Relaxed structures from a DFT study of one Pd atom on free-standing monolayer 1T-HfSe2 with one Se vacancy in the upper face

They can include metastable forms and reference structures, such as a clean host or a free molecule. Learned potentials proposed many of the starting structures, and made any amorphous part.

A slab (Hf16PdSe31), relaxed in r2SCAN+rVV10:
48
Lattice="15.019 0 0 -7.5095 13.0068 0 0 0 17" pbc="T T F"
Pd 11.162 0.013 6.546
Se 11.136 2.475 6.9
Se 3.917 2.26 7.036
Se 7.528 8.466 7.056
Se 3.745 8.62 7.134
Se 1.647 11.768 7.084
Se 5.82 11.943 7.148
Se 0.036 2.111 7.223
Se 7.484 2.194 7.151
Se 1.881 5.422 7.195
Se 5.647 5.407 7.202
Se 9.369 5.448 7.237
Se -1.884 5.457 7.233
Se -0.049 8.656 7.224
Se -1.903 11.9 7.248
Se -3.764 8.663 7.264
Se -5.683 11.954 7.302
Hf 12.851 1.284 8.378
Hf 2.184 1.259 8.502
Hf 7.527 10.466 8.512
Hf 9.363 1.066 8.6
Hf 3.75 10.874 8.555
Hf 0.004 4.369 8.737
Hf 1.863 7.602 8.737
Hf 5.726 1.066 8.783
Hf 7.511 4.338 8.812
Hf 3.789 4.407 8.782
Hf 11.228 4.401 8.822
Hf 5.567 7.531 8.774
Hf 9.437 7.509 8.849
Hf -1.884 7.579 8.805
Hf -3.744 10.837 8.803
Hf -0.021 10.806 8.844
Se 11.339 0.031 10.136
Se 13.139 3.145 10.201
Se 1.878 3.181 10.242
Se 5.644 9.825 10.178
Se 7.579 0.033 10.338
Se 3.707 0.064 10.272
Se 5.63 3.25 10.321
Se 9.381 3.183 10.271
Se 0.02 6.478 10.338
Se 7.476 6.495 10.347
Se 1.953 9.79 10.266
Se 9.291 9.796 10.293
Se 3.736 6.519 10.379
Se -1.904 9.76 10.388
Se 11.265 6.488 10.454

A slab (Hf16PdSe31), relaxed in r2SCAN+rVV10:
48
Lattice="15.019 0 0 -7.5095 13.0068 0 0 0 17" pbc="T T F"
Se -0.003 2.223 6.845
Se -5.589 11.898 6.845
Se 5.583 11.899 6.846
Se 3.802 2.199 6.973
Se 11.211 2.198 6.974
Se -1.907 5.424 6.993
Se 1.901 5.425 6.992
Se -3.768 8.648 6.992
Se 3.763 8.649 6.993
Se 7.507 8.614 6.973
Se -0.002 8.673 7
Se -1.864 11.946 6.992
Se 1.858 11.946 6.993
Se 7.507 2.183 7.054
Se 5.642 5.414 7.055
Se 9.372 5.414 7.055
Hf 1.843 1.067 8.371
Hf 13.171 1.068 8.371
Hf 7.508 10.877 8.37
Hf 0 4.333 8.502
Hf -3.76 10.84 8.502
Hf 3.758 10.842 8.503
Hf 5.619 1.083 8.575
Hf 9.394 1.083 8.576
Hf 3.749 4.33 8.576
Hf 7.508 4.334 8.644
Hf 11.268 4.33 8.577
Hf -1.881 7.587 8.554
Hf 1.876 7.589 8.555
Hf 5.634 7.596 8.576
Hf 9.379 7.595 8.575
Hf -0.002 10.841 8.556
Pd -0.002 0.002 9.953
Se 9.336 9.839 10.05
Se 3.657 0.002 10.05
Se 11.356 0.003 10.051
Se 1.827 3.171 10.051
Se 13.186 3.171 10.051
Se -3.746 6.512 10.128
Se -0.003 6.483 10.088
Se 3.741 6.512 10.129
Se -1.9 9.768 10.088
Se 1.894 9.768 10.088
Se 5.678 9.839 10.051
Se -0.003 12.995 10.128
Se 5.606 3.24 10.154
Se 9.407 3.24 10.155
Se 7.507 6.532 10.154

A slab (Hf16PdSe31), relaxed in r2SCAN+rVV10:
48
Lattice="15.019 0 0 -7.5095 13.0068 0 0 0 17" pbc="T T F"
Se 3.919 2.265 6.804
Se 11.095 2.266 6.804
Se -0.001 2.433 6.803
Se 7.508 8.481 6.803
Se -5.405 11.793 6.802
Se 5.4 11.793 6.801
Se 7.507 2.192 7.022
Se 5.65 5.409 7.021
Se 9.364 5.409 7.021
Se -1.899 5.471 7.035
Se 1.895 5.471 7.035
Se -3.723 8.63 7.035
Se 3.718 8.63 7.034
Se -0.002 8.672 7.05
Se -1.827 11.917 7.035
Se 1.822 11.917 7.034
Pd 15.016 0.001 7.149
Hf 2.126 1.231 8.223
Hf 12.888 1.231 8.223
Hf 7.508 10.55 8.222
Hf 0 4.364 8.546
Hf -3.735 10.826 8.546
Hf 3.732 10.827 8.544
Hf 5.689 1.064 8.576
Hf 9.325 1.065 8.575
Hf 3.768 4.398 8.575
Hf 11.25 4.398 8.575
Hf 5.584 7.545 8.574
Hf 9.429 7.544 8.575
Hf -1.865 7.598 8.629
Hf 1.859 7.599 8.63
Hf -0.001 10.821 8.629
Hf 7.509 4.334 8.655
Se 3.647 0.058 10.009
Se 11.367 0.058 10.009
Se 1.872 3.133 10.009
Se 13.143 3.133 10.009
Se 5.732 9.819 10.008
Se 9.282 9.82 10.009
Se 5.61 3.242 10.131
Se 9.404 3.241 10.131
Se 7.508 6.528 10.13
Se 7.507 0.022 10.199
Se -0.002 6.467 10.176
Se 3.773 6.494 10.199
Se 11.243 6.494 10.199
Se -1.912 9.775 10.176
Se 1.908 9.776 10.176
